Relaxed structures from a DFT study of interstitial O in amorphous InGaZnO4 (cooled at 270 K/ps)

They can include metastable forms and reference structures, such as a clean host or a free molecule. Learned potentials proposed many of the starting structures, and made any amorphous part.

A periodic cell (Ga24In24O97Zn24), relaxed in r2SCAN:
169
Lattice="12.8664 0 0 0 12.8664 0 0 0 12.8664" pbc="T T T"
Zn 2.334 5.605 0.031
O 3.874 6.811 0.082
O 4.105 10.272 0.211
O 6.677 6.837 0.418
O 9.677 6.689 0.623
Zn 9.601 10.682 0.601
Ga 3.282 8.581 0.739
O 11.601 4.29 0.881
Zn 10.713 0.575 1.025
Zn 9.077 3.086 0.966
Zn 8.084 8.065 1.121
O 8.071 11.798 1.124
O 5.175 1.401 1.218
O 12.413 1.482 1.441
Ga 0.241 3.282 1.394
O 2.002 4.215 1.404
O 5.216 4.171 1.351
O 4.012 11.128 1.409
Zn 5.477 12.412 1.431
In 3.555 2.691 1.473
In 0.225 10.023 1.483
O 2.163 1.175 1.622
O 7.924 1.67 1.613
Ga 10.597 5.595 1.782
Zn 5.208 6.309 1.881
O 1.775 8.666 1.886
O 11 9.951 2.058
Zn 6.335 2.53 2.217
O 4.42 8.32 2.231
O 9.222 4.469 2.361
Zn 8.146 12.832 2.753
O 10.208 0.188 2.881
O 8.25 8.553 2.989
O 0.434 11.61 3.021
O 11.111 6.756 3.119
In 0.819 0.916 3.185
O 3.735 5.833 3.201
In 4.803 10.191 3.178
Ga 2.171 4.65 3.261
Zn 11.36 11.567 3.253
O 5.979 11.92 3.333
O 0.515 3.409 3.359
O 6.637 6.294 3.367
Ga 7.88 4.914 3.518
In 2.747 7.751 3.634
In 10.23 8.701 3.61
O 3.442 3.242 3.698
O 1.239 6.187 3.665
O 6.633 3.526 3.761
Zn 4.953 4.624 4.116
Ga 7.002 7.943 4.238
Ga 12.478 6.62 4.357
O 3.107 10.124 4.427
O 8.053 0.729 4.545
Zn 1.658 11.305 4.592
O 5.643 9.059 4.666
O 10.706 10.563 4.729
O 2.175 0.469 4.797
In 10.138 1.191 4.774
O 12.289 1.241 4.764
O 12.836 8.378 4.862
Ga 12.445 3.315 5.024
Zn 3.556 1.835 5.079
Zn 7.096 2.378 5.243
O 10.563 3.184 5.168
O 8.374 5.031 5.25
In 6.419 12.327 5.425
O 5.431 1.324 5.576
O 12.239 5.212 5.565
O 3.033 7.696 5.702
O 10.322 8.189 5.696
O 7.516 7.532 5.948
O 5.556 4.836 5.958
Ga 11.688 9.555 6.031
O 7.657 10.775 6.011
Zn 9.45 11.266 6.089
In 4.166 9.392 6.226
O 0.429 11.499 6.179
O 0.931 2.833 6.292
In 0.765 0.716 6.436
Ga 9.459 4.096 6.433
Zn 1.309 7.924 6.369
Ga 7.046 5.835 6.51
O 9.885 0.303 6.71
O 8.218 2.749 6.799
O 3.59 2.568 6.959
Ga 9.159 7.639 7.009
O 4.964 11.38 6.982
Ga 4.54 4.246 7.345
Ga 12.164 5.479 7.406
O 0.139 9.217 7.355
O 10.784 10.622 7.393
O 8.643 5.83 7.538
O 7.076 0.241 7.602
O 0.668 6.704 7.721
Ga 8.606 1.211 7.787
In 5.336 1.417 7.751
Ga 1.935 3.286 7.809
O 10.735 4.143 7.84
O 5.479 8.842 7.775
O 2.771 9.991 7.843
Ga 1.065 10.821 7.83
O 2.937 4.865 7.874
In 6.934 10.309 7.889
O 10.891 6.857 8.024
Zn 11.198 12.468 8.036
O 2.024 12.529 8.115
O 12.329 1.213 8.161
O 5.978 6.016 8.257
O 8.603 8.886 8.295
O 0.331 4.25 8.541
Ga 3.762 11.644 8.466
O 5.58 3.347 8.617
Ga 11.874 2.921 8.768
Ga 5.249 7.558 8.986
In 12.215 8.15 8.958
Zn 9.814 10.209 9.095
O 4.58 0.285 9.264
In 1.925 5.994 9.251
In 9.692 5.687 9.415
O 3.503 7.349 9.436
O 9.279 1.527 9.453
O 2.062 2.359 9.468
Ga 6.506 4.709 9.451
O 8.213 4.282 9.747
O 0.792 10.479 9.708
Zn 1.446 0.505 9.773
O 10.663 11.86 9.818
In 2.522 9.12 9.869
O 7.258 10.512 9.958
O 0.891 7.631 10.219
O 3.875 10.724 10.216
O 10.991 9.182 10.276
O 11.405 3.035 10.533
Zn 7.822 8.76 10.637
O 5.855 8.135 10.681
In 10.803 0.881 10.813
Zn 8.458 2.719 10.799
O 11.267 6.105 10.795
O 8.672 7.008 10.789
O 12.801 0.282 10.993
O 1.917 4.921 11.031
O 5.629 5.21 11.029
Zn 5.676 10.784 10.973
Ga 2.248 3.123 11.119
In 12.172 10.951 11.215
In 4.639 0.873 11.273
O 6.61 1.897 11.357
O 2.645 0.208 11.493
In 12.407 4.613 11.678
Ga 5.424 6.851 11.907
In 10.449 7.87 11.878
Zn 2.67 11.141 11.95
O 3.849 2.767 11.995
O 2.271 8.891 12.023
Ga 0.718 7.855 12.062
O 5.835 12.263 12.224
O 0.81 2.851 12.336
Zn 8.226 5.855 12.321
O 9.561 1.537 12.404
In 5.903 3.618 12.365
O 8.028 3.986 12.476
O 8.817 9.162 12.531
O 12.23 8.984 12.576
In 7.642 0.502 12.678
O 10.883 11.921 12.675
In 0.97 0.618 12.825
O 0.9 11.321 12.835
O 0.503 6.258 12.862

A periodic cell (Ga24In24O97Zn24), relaxed in HSE06:
169
Lattice="12.8664 0 0 0 12.8664 0 0 0 12.8664" pbc="T T T"
Zn 2.337 5.601 0.016
O 3.877 6.821 0.087
O 4.067 10.291 0.252
O 6.677 6.837 0.414
O 9.689 6.684 0.615
Zn 9.594 10.68 0.595
Ga 3.268 8.587 0.747
O 11.617 4.299 0.887
Zn 10.715 0.556 1.02
Zn 9.056 3.095 0.966
Zn 8.1 8.048 1.127
O 8.073 11.816 1.113
O 5.159 1.397 1.257
O 5.218 4.153 1.341
O 12.41 1.482 1.427
Ga 0.251 3.276 1.389
O 2.011 4.21 1.399
O 4.029 11.115 1.431
In 3.554 2.686 1.473
In 0.219 10.026 1.472
Zn 5.474 12.414 1.458
O 2.133 1.207 1.612
O 7.916 1.675 1.611
Ga 10.599 5.594 1.781
Zn 5.213 6.316 1.883
O 1.764 8.676 1.894
O 11.016 9.931 2.072
Zn 6.332 2.543 2.221
O 4.396 8.328 2.244
O 9.218 4.48 2.361
Zn 8.157 12.836 2.755
O 10.219 0.182 2.891
O 8.271 8.533 3
O 0.435 11.616 3.015
O 11.118 6.748 3.119
In 0.805 0.913 3.174
Ga 2.178 4.643 3.249
O 3.74 5.827 3.196
In 4.797 10.192 3.202
Zn 11.362 11.547 3.263
O 0.521 3.406 3.352
O 6.648 6.293 3.368
O 5.983 11.905 3.359
Ga 7.888 4.916 3.533
In 2.751 7.729 3.619
In 10.244 8.685 3.616
O 3.446 3.246 3.693
O 1.248 6.178 3.661
O 6.646 3.531 3.771
Zn 4.957 4.622 4.122
Ga 7.006 7.94 4.239
Ga 12.486 6.603 4.349
O 8.062 0.725 4.55
O 3.133 10.177 4.46
Zn 1.662 11.33 4.593
O 5.646 9.051 4.665
O 10.706 10.54 4.735
O 2.157 0.491 4.787
In 10.143 1.192 4.771
O 12.29 1.243 4.757
O 12.812 8.352 4.879
Ga 12.458 3.308 5.017
Zn 3.551 1.84 5.08
O 10.575 3.178 5.147
Zn 7.092 2.361 5.247
O 8.396 5.045 5.258
In 6.419 12.332 5.444
O 5.421 1.313 5.583
O 12.252 5.202 5.562
O 3.017 7.728 5.67
O 10.307 8.184 5.701
O 7.51 7.524 5.947
O 5.56 4.842 5.965
Ga 11.668 9.533 6.045
O 7.651 10.797 6.04
Zn 9.451 11.267 6.085
In 4.161 9.397 6.223
O 0.442 11.517 6.198
O 0.933 2.825 6.297
In 0.758 0.72 6.431
Ga 9.48 4.084 6.413
Zn 1.298 7.925 6.364
Ga 7.053 5.83 6.514
O 9.88 0.309 6.702
O 8.235 2.758 6.784
O 3.599 2.582 6.962
Ga 9.146 7.635 7.007
O 4.975 11.363 7.008
Ga 4.548 4.256 7.355
Ga 12.172 5.478 7.401
O 0.128 9.226 7.362
O 10.78 10.626 7.39
O 7.064 0.291 7.588
O 8.636 5.849 7.553
O 0.675 6.703 7.721
Ga 8.604 1.225 7.776
In 5.325 1.425 7.757
Ga 1.94 3.291 7.808
O 10.741 4.143 7.822
O 5.466 8.806 7.754
O 2.769 9.986 7.848
Ga 1.073 10.823 7.835
O 2.943 4.864 7.886
In 6.926 10.246 7.877
O 10.906 6.844 8.033
Zn 11.185 12.477 8.035
O 12.326 1.218 8.15
O 2.034 12.526 8.124
O 5.964 6 8.261
O 8.61 8.886 8.285
O 0.332 4.25 8.528
Ga 3.762 11.645 8.47
O 5.591 3.348 8.612
Ga 11.88 2.926 8.758
Ga 5.232 7.541 8.982
In 12.218 8.143 8.952
Zn 9.832 10.203 9.091
In 1.928 6.002 9.247
O 4.584 0.291 9.27
O 9.276 1.523 9.445
In 9.691 5.696 9.411
O 3.487 7.364 9.429
O 2.056 2.365 9.467
Ga 6.508 4.706 9.456
O 0.797 10.491 9.714
Zn 1.445 0.511 9.775
O 8.216 4.297 9.759
O 10.672 11.868 9.824
In 2.517 9.128 9.87
O 7.24 10.488 9.934
O 0.889 7.64 10.208
O 3.87 10.726 10.217
O 11.005 9.174 10.27
O 11.415 3.031 10.521
O 5.856 8.095 10.667
Zn 7.802 8.75 10.66
In 10.8 0.892 10.802
Zn 8.45 2.715 10.789
O 11.252 6.087 10.806
O 8.687 7.009 10.789
Zn 5.682 10.838 10.944
O 12.791 0.295 11.002
O 1.947 4.925 11.013
O 5.633 5.2 11.035
Ga 2.249 3.13 11.114
In 12.171 10.961 11.211
In 4.629 0.879 11.272
O 6.602 1.9 11.373
O 2.64 0.216 11.499
In 12.392 4.61 11.687
Ga 5.421 6.841 11.911
In 10.45 7.867 11.869
O 3.847 2.759 11.991
Ga 0.714 7.859 12.047
O 2.27 8.888 12.02
Zn 2.661 11.146 11.95
O 5.826 12.286 12.225
O 0.807 2.873 12.327
Zn 8.231 5.855 12.317
O 9.553 1.515 12.392
In 5.899 3.616 12.362
O 8.017 3.986 12.474
O 8.822 9.151 12.532
O 12.228 8.978 12.57
In 7.632 0.515 12.687
O 10.895 11.896 12.682
In 0.964 0.622 12.819
O 0.512 6.255 12.828
O 0.89 11.327 12.836

A periodic cell (Ga24In24O97Zn24, charge -1, net moment 1 μB), relaxed in r2SCAN:
169
Lattice="12.8664 0 0 0 12.8664 0 0 0 12.8664" pbc="T T T"
O 0.564 6.347 0.005
Zn 2.362 5.645 0.073
O 3.898 6.817 0.068
O 0.818 11.388 0.062
O 6.708 6.788 0.408
O 9.707 6.683 0.609
Zn 9.652 10.676 0.572
Ga 3.553 8.741 0.698
O 11.642 4.357 0.871
Zn 10.661 0.59 1.036
Zn 8.99 3.068 0.969
Zn 8.034 8.117 1.061
O 3.851 10.798 1.121
O 8.158 11.787 1.118
O 5.072 1.33 1.283
O 5.19 4.125 1.349
Zn 5.091 12.313 1.313
Ga 0.22 3.301 1.406
O 1.98 4.217 1.409
O 12.369 1.517 1.457
In 3.508 2.678 1.455
In 0.258 10.019 1.55
O 2.123 1.15 1.629
O 7.855 1.649 1.625
Ga 10.585 5.598 1.79
O 1.839 8.662 1.811
Zn 5.192 6.287 1.853
O 11.013 9.944 2.071
Zn 6.248 2.458 2.243
O 4.447 8.27 2.293
O 9.21 4.455 2.352
Zn 8.107 12.804 2.738
O 10.196 0.2 2.899
O 8.223 8.539 2.957
In 4.718 10.203 3.097
O 0.408 11.617 3.071
In 0.784 0.918 3.199
O 3.707 5.809 3.186
O 11.079 6.745 3.152
O 5.855 11.936 3.235
Ga 2.149 4.642 3.269
Zn 11.328 11.562 3.265
O 0.497 3.413 3.375
O 6.606 6.279 3.368
Ga 7.858 4.904 3.505
In 2.713 7.736 3.578
In 10.191 8.698 3.61
O 3.417 3.23 3.694
O 6.625 3.504 3.746
O 1.203 6.182 3.651
Zn 4.935 4.605 4.093
Ga 6.95 7.963 4.204
Ga 12.459 6.62 4.38
O 3.082 10.16 4.408
O 8.017 0.681 4.534
O 5.652 9.157 4.629
Zn 1.631 11.321 4.636
O 10.671 10.55 4.736
O 2.153 0.482 4.814
In 10.115 1.193 4.782
O 12.273 1.253 4.79
O 12.81 8.37 4.899
Zn 3.53 1.851 5.094
Ga 12.443 3.312 5.052
Zn 7.091 2.35 5.223
O 10.555 3.191 5.175
O 8.362 5.007 5.241
In 6.34 12.277 5.341
O 5.42 1.306 5.56
O 12.255 5.214 5.599
O 3.003 7.723 5.659
O 10.276 8.193 5.706
O 5.539 4.823 5.928
O 7.485 7.523 5.908
O 7.612 10.804 6.044
Ga 11.648 9.539 6.063
Zn 9.409 11.271 6.084
In 4.162 9.414 6.189
O 0.392 11.504 6.201
O 0.947 2.846 6.302
Ga 9.449 4.09 6.441
Zn 1.305 7.952 6.406
In 0.758 0.726 6.468
Ga 7.037 5.822 6.469
O 9.857 0.306 6.708
O 8.209 2.729 6.785
O 3.596 2.615 6.953
Ga 9.103 7.663 7.013
O 4.942 11.421 6.95
Ga 4.555 4.288 7.365
Ga 12.186 5.486 7.439
O 0.095 9.21 7.4
O 10.744 10.636 7.385
O 8.622 5.855 7.535
O 7.062 0.227 7.672
In 5.35 1.448 7.722
O 5.509 8.878 7.711
Ga 8.59 1.204 7.806
Ga 1.935 3.304 7.838
O 0.706 6.713 7.791
O 2.755 10.002 7.81
Ga 1.047 10.816 7.839
O 10.716 4.148 7.856
O 2.953 4.874 7.956
O 10.917 6.86 8.024
In 6.88 10.443 7.954
Zn 11.182 12.479 8.033
O 12.286 1.232 8.142
O 2.004 12.542 8.101
O 5.929 5.982 8.196
O 8.575 8.9 8.324
Ga 3.765 11.672 8.45
O 5.606 3.36 8.611
O 0.318 4.239 8.55
Ga 11.855 2.921 8.799
Ga 5.269 7.574 8.898
In 12.262 8.093 9.042
Zn 9.84 10.204 9.098
O 4.482 0.387 9.206
In 1.999 6.073 9.317
In 9.726 5.675 9.402
O 9.286 1.552 9.458
O 2.038 2.344 9.483
Ga 6.505 4.74 9.457
O 3.547 7.444 9.457
O 8.213 4.296 9.748
O 0.809 10.54 9.718
Zn 1.496 0.452 9.809
O 10.667 11.868 9.815
In 2.591 9.251 9.919
O 7.242 10.529 10.008
O 3.988 10.779 10.135
O 1.008 7.737 10.31
O 11.026 9.196 10.286
O 6.04 7.974 10.533
Zn 7.906 8.736 10.507
O 11.398 3.064 10.565
O 11.371 6.159 10.729
In 10.774 0.873 10.847
Zn 8.427 2.718 10.81
O 8.772 6.994 10.79
O 12.798 0.312 10.979
O 5.606 5.221 11.021
Ga 2.243 3.131 11.117
O 1.904 4.931 11.051
In 4.628 0.831 11.218
Zn 5.686 10.557 11.175
In 12.196 10.973 11.227
O 6.586 1.879 11.379
O 2.649 0.142 11.555
In 12.457 4.668 11.676
Ga 5.452 6.919 11.898
In 10.516 7.873 11.897
O 3.835 2.736 11.983
O 2.386 9.136 12.095
Ga 0.866 7.981 12.17
O 5.767 12.249 12.249
O 0.811 2.863 12.343
In 5.871 3.631 12.344
Zn 8.251 5.859 12.311
Zn 2.708 11.197 12.341
O 9.504 1.542 12.42
O 7.996 3.991 12.465
O 8.881 9.159 12.512
O 12.284 9.031 12.59
O 5.181 9.301 12.592
O 10.875 11.978 12.637
In 7.566 0.457 12.716
In 0.91 0.659 12.823

A periodic cell (Ga24In24O97Zn24, charge -1, net moment 1 μB), relaxed in HSE06:
169
Lattice="12.8664 0 0 0 12.8664 0 0 0 12.8664" pbc="T T T"
Zn 2.365 5.636 0.05
O 3.907 6.814 0.062
O 0.828 11.384 0.053
O 6.708 6.787 0.4
O 9.712 6.678 0.605
Zn 9.66 10.672 0.568
Ga 3.531 8.735 0.704
O 11.653 4.354 0.887
Zn 10.677 0.571 1.02
Zn 8.986 3.089 0.974
Zn 8.061 8.095 1.064
O 3.836 10.797 1.126
O 8.175 11.812 1.09
O 5.071 1.345 1.33
O 5.215 4.115 1.34
Zn 5.074 12.325 1.327
O 12.38 1.509 1.444
Ga 0.237 3.29 1.397
O 2.001 4.21 1.404
In 3.52 2.68 1.453
In 0.266 10.015 1.53
O 2.112 1.18 1.62
O 7.862 1.662 1.615
Ga 10.581 5.594 1.788
Zn 5.212 6.271 1.844
O 1.84 8.671 1.843
O 11.044 9.906 2.09
Zn 6.269 2.491 2.246
O 4.433 8.264 2.294
O 9.206 4.47 2.377
Zn 8.144 12.813 2.712
O 10.226 0.171 2.893
O 8.243 8.519 2.966
In 4.66 10.205 3.089
O 0.422 11.615 3.059
In 0.792 0.907 3.188
O 3.725 5.792 3.181
O 11.078 6.727 3.158
O 5.825 11.911 3.224
Ga 2.171 4.62 3.261
Zn 11.349 11.52 3.272
O 0.522 3.394 3.362
O 6.624 6.265 3.379
Ga 7.889 4.911 3.572
In 2.73 7.689 3.559
In 10.204 8.674 3.624
O 3.444 3.228 3.695
O 1.221 6.154 3.664
O 6.667 3.504 3.778
Zn 4.958 4.606 4.113
Ga 6.922 7.973 4.173
Ga 12.463 6.571 4.369
O 8.032 0.632 4.521
O 3.115 10.241 4.467
O 5.645 9.186 4.599
Zn 1.63 11.35 4.643
O 10.668 10.523 4.742
O 2.149 0.502 4.806
In 10.139 1.136 4.769
O 12.293 1.234 4.781
O 12.743 8.312 4.928
Ga 12.47 3.279 5.03
Zn 3.54 1.849 5.104
O 10.573 3.138 5.084
Zn 7.095 2.283 5.211
O 8.415 5.037 5.318
In 6.315 12.235 5.285
O 5.433 1.257 5.581
O 12.254 5.17 5.585
O 3.001 7.77 5.618
O 10.194 8.215 5.743
O 5.558 4.823 5.945
O 7.399 7.531 5.882
Ga 11.604 9.497 6.086
O 7.583 10.836 6.08
Zn 9.395 11.249 6.086
In 4.176 9.431 6.192
O 0.404 11.53 6.221
O 0.967 2.83 6.293
Ga 9.505 3.979 6.363
Zn 1.3 7.95 6.38
In 0.768 0.728 6.468
Ga 7.036 5.833 6.508
O 9.853 0.291 6.696
O 8.233 2.682 6.751
O 3.619 2.609 6.96
Ga 8.943 7.781 7.003
O 4.94 11.442 6.99
Ga 4.57 4.282 7.38
Ga 12.203 5.482 7.424
O 0.093 9.213 7.386
O 10.745 10.637 7.383
O 8.519 6.063 7.648
In 5.359 1.426 7.734
O 5.511 8.908 7.723
O 7.07 0.222 7.766
Ga 8.599 1.185 7.811
Ga 1.937 3.299 7.835
O 10.681 4.138 7.802
O 0.744 6.7 7.76
O 2.757 10.01 7.819
Ga 1.05 10.815 7.838
O 2.962 4.851 7.967
In 6.827 10.542 7.992
Zn 11.186 12.482 8.021
O 12.277 1.245 8.116
O 10.986 6.81 8.056
O 1.996 12.543 8.121
O 5.854 5.968 8.213
O 8.532 9.011 8.334
O 0.297 4.224 8.515
Ga 3.739 11.681 8.472
O 5.646 3.346 8.593
Ga 11.824 2.927 8.773
Ga 5.251 7.591 8.894
In 12.275 8.095 9.02
Zn 9.865 10.224 9.106
O 4.476 0.392 9.222
In 2.011 6.077 9.296
O 9.318 1.568 9.443
Ga 6.511 4.742 9.448
In 9.708 5.728 9.379
O 3.524 7.469 9.429
O 2.038 2.356 9.485
O 8.223 4.323 9.743
O 0.797 10.526 9.713
Zn 1.498 0.473 9.822
O 10.689 11.887 9.818
In 2.571 9.252 9.921
O 7.192 10.553 10.034
O 3.935 10.796 10.169
O 0.995 7.724 10.29
O 11.04 9.184 10.272
O 11.414 3.056 10.549
O 6.001 7.968 10.54
Zn 7.862 8.75 10.491
In 10.79 0.887 10.837
Zn 8.444 2.732 10.792
O 11.317 6.129 10.781
O 8.76 7.027 10.785
O 12.799 0.318 10.993
O 1.911 4.937 11.024
O 5.623 5.198 11.024
Ga 2.244 3.142 11.116
In 4.623 0.852 11.22
Zn 5.653 10.606 11.189
In 12.203 10.976 11.223
O 6.594 1.885 11.386
O 2.65 0.166 11.569
In 12.436 4.661 11.683
Ga 5.455 6.885 11.891
In 10.504 7.875 11.883
O 3.841 2.746 11.98
Ga 0.844 7.965 12.142
O 2.371 9.105 12.097
O 0.811 2.882 12.339
In 5.89 3.624 12.343
Zn 8.26 5.865 12.293
Zn 2.718 11.198 12.333
O 5.751 12.292 12.266
O 9.515 1.522 12.409
O 8.01 3.994 12.456
O 8.896 9.154 12.525
O 12.282 9.024 12.581
O 5.166 9.335 12.617
O 10.902 11.948 12.642
In 7.567 0.476 12.713
In 0.918 0.656 12.823
O 0.572 6.336 12.851

A periodic cell (Ga24In24O97Zn24, charge -1, net moment 1 μB), relaxed in HSE06:
169
Lattice="12.8664 0 0 0 12.8664 0 0 0 12.8664" pbc="T T T"
Zn 2.393 5.612 0.053
O 3.935 6.729 0.11
O 0.76 11.395 0.082
O 6.771 6.775 0.375
Zn 9.648 10.656 0.516
O 9.749 6.673 0.593
Ga 3.617 8.729 0.673
O 11.667 4.352 0.873
Zn 10.678 0.56 0.998
Zn 8.991 3.094 0.954
Zn 8.103 8.067 1.034
O 8.177 11.801 1.054
O 3.786 10.825 1.173
O 5.106 1.333 1.28
O 5.234 4.087 1.315
Zn 5.029 12.324 1.314
O 12.386 1.499 1.434
In 3.538 2.65 1.43
Ga 0.241 3.281 1.389
O 2.009 4.171 1.396
In 0.266 9.976 1.54
O 2.131 1.146 1.597
O 7.891 1.659 1.629
Ga 10.592 5.582 1.785
Zn 5.206 6.216 1.77
O 1.838 8.648 1.842
O 11.029 9.875 2.061
Zn 6.292 2.521 2.189
O 4.44 8.255 2.308
O 9.213 4.469 2.377
Zn 8.164 12.791 2.683
O 10.239 0.138 2.867
O 8.247 8.504 2.939
In 4.612 10.208 3.073
O 0.426 11.591 3.057
In 0.816 0.882 3.172
O 3.735 5.753 3.171
O 11.073 6.706 3.175
Zn 11.355 11.487 3.24
O 5.817 11.902 3.174
Ga 2.191 4.578 3.252
O 0.541 3.353 3.351
O 6.625 6.24 3.366
In 2.737 7.64 3.522
Ga 7.909 4.906 3.592
O 1.225 6.113 3.644
In 10.197 8.655 3.63
O 3.472 3.187 3.678
O 6.701 3.486 3.76
Zn 4.984 4.589 4.095
Ga 6.889 7.97 4.118
Ga 12.474 6.524 4.362
O 8.048 0.593 4.497
O 3.122 10.271 4.495
O 5.66 9.226 4.575
Zn 1.609 11.331 4.649
In 10.16 1.091 4.743
O 10.704 10.491 4.722
O 2.168 0.481 4.796
O 12.312 1.196 4.773
O 10.588 3.093 5.045
Ga 12.498 3.231 5.018
O 12.714 8.254 4.966
Zn 3.557 1.833 5.112
Zn 7.108 2.249 5.174
In 6.304 12.2 5.185
O 8.44 5.012 5.362
O 5.474 1.219 5.608
O 12.285 5.115 5.572
O 2.997 7.763 5.586
O 7.352 7.52 5.838
O 10.119 8.258 5.781
O 5.596 4.764 5.921
O 7.599 10.85 6.026
Zn 9.418 11.231 6.037
Ga 11.607 9.451 6.101
In 4.169 9.425 6.165
O 0.401 11.501 6.235
O 1.01 2.796 6.27
Ga 9.523 3.88 6.336
Zn 1.311 7.932 6.391
In 0.799 0.7 6.465
Ga 7.046 5.817 6.503
O 9.859 0.265 6.68
O 8.23 2.603 6.741
O 3.651 2.587 6.958
Ga 8.818 7.878 6.998
O 4.945 11.468 6.964
O 10.758 10.634 7.347
Ga 4.606 4.265 7.377
Ga 12.27 5.438 7.404
O 0.086 9.169 7.424
In 5.401 1.41 7.747
O 8.438 6.212 7.725
O 5.55 8.945 7.668
Ga 8.617 1.126 7.821
Ga 1.96 3.271 7.83
O 10.658 4.089 7.786
O 0.818 6.654 7.776
O 2.765 9.987 7.805
Ga 1.053 10.777 7.843
O 7.101 0.122 7.912
In 6.788 10.643 7.919
O 2.99 4.819 7.975
O 11.046 6.736 8.005
Zn 11.215 12.47 7.994
O 12.283 1.226 8.089
O 5.803 5.934 8.143
O 2.008 12.525 8.105
O 8.479 9.135 8.38
Ga 3.743 11.68 8.45
O 0.301 4.162 8.48
O 5.68 3.337 8.604
Ga 11.822 2.893 8.765
Ga 5.321 7.601 8.819
In 12.314 7.969 9.05
Zn 9.973 10.2 9.066
O 4.473 0.393 9.215
In 9.755 5.676 9.313
In 2.131 6.098 9.31
O 9.32 1.547 9.45
Ga 6.512 4.793 9.449
O 2.045 2.321 9.476
O 3.631 7.502 9.482
O 8.227 4.316 9.688
O 0.838 10.559 9.728
Zn 1.514 0.43 9.82
O 10.703 11.873 9.792
In 2.605 9.272 9.945
O 7.049 10.485 10.093
O 4.002 10.774 10.106
O 11.084 9.143 10.244
O 1.079 7.729 10.299
O 6.273 7.888 10.34
O 11.415 3.05 10.538
Zn 8.027 8.663 10.486
O 11.441 6.142 10.694
In 10.784 0.87 10.842
Zn 8.421 2.735 10.765
O 8.908 6.953 10.776
O 12.8 0.313 10.978
O 1.917 4.922 11.001
O 5.664 5.319 11.01
Ga 2.252 3.129 11.092
In 4.626 0.827 11.219
In 12.22 10.964 11.217
O 6.573 1.888 11.394
Zn 5.501 10.485 11.376
O 2.655 0.12 11.578
In 12.478 4.653 11.655
Ga 5.494 7.195 11.911
In 10.586 7.823 11.88
O 3.845 2.737 11.957
O 2.375 9.142 12.121
Ga 0.899 7.954 12.161
O 5.759 12.243 12.245
O 0.821 2.872 12.321
In 5.86 3.704 12.269
Zn 8.254 5.849 12.256
O 9.518 1.519 12.413
O 8.011 3.975 12.423
O 8.914 9.128 12.431
O 5.141 8.979 12.458
Zn 2.652 11.207 12.465
O 12.309 8.999 12.565
O 10.874 11.944 12.591
In 7.541 0.504 12.731
In 0.909 0.667 12.805
O 0.598 6.32 12.847
